Relaxed structures from a DFT study of a free-standing (110) film of 2 cation layers cut from tetragonal (P42/nmc) HfO2; indexed on a 3.6 × 3.6 × 5.2 Å cell, with 2 × (O replaced by 2 F) on each face per 26 Å² cell

They can include metastable forms, forms that only their symmetry keeps from distorting, and reference structures, such as a clean host or a free molecule. Many lattices were held, and may come from another functional. Learned potentials proposed many of the starting structures, and made any amorphous part.

A film (8 F, 4 Hf and 4 O atoms), relaxed in r2SCAN+rVV10:
16
Lattice="5.0421 0 0 0 5.1571 0 0 0 19.1" pbc="T T F"
F 1.576 3.587 7.022
F 4.097 4.15 7.022
F 1.229 1.135 7.376
F 3.749 1.445 7.375
Hf 0.11 2.735 8.207
Hf 2.632 5.002 8.207
O 3.384 3.303 9.229
O 0.863 4.434 9.229
O 3.385 0.725 9.871
O 0.863 1.856 9.871
Hf 0.111 0.157 10.893
Hf 2.632 2.424 10.893
F 1.229 3.714 11.725
F 3.751 4.024 11.724
F 1.577 1.009 12.078
F 4.097 1.572 12.078

A film (8 F, 4 Hf and 4 O atoms), relaxed in r2SCAN+rVV10:
16
Lattice="5.0421 0 0 0 5.1571 0 0 0 19.3" pbc="T T F"
F 3.532 1.101 7.024
F 4.041 3.679 7.024
F 1.08 0.621 7.522
F 1.451 3.2 7.522
Hf 4.855 2.146 8.246
Hf 2.719 4.724 8.246
O 4.067 0.563 9.37
O 3.505 3.141 9.37
O 0.985 2.033 9.93
O 1.547 4.611 9.931
Hf 0.198 0.45 11.055
Hf 2.334 3.029 11.054
F 3.974 1.976 11.779
F 3.601 4.554 11.779
F 1.522 1.494 12.275
F 1.011 4.073 12.276
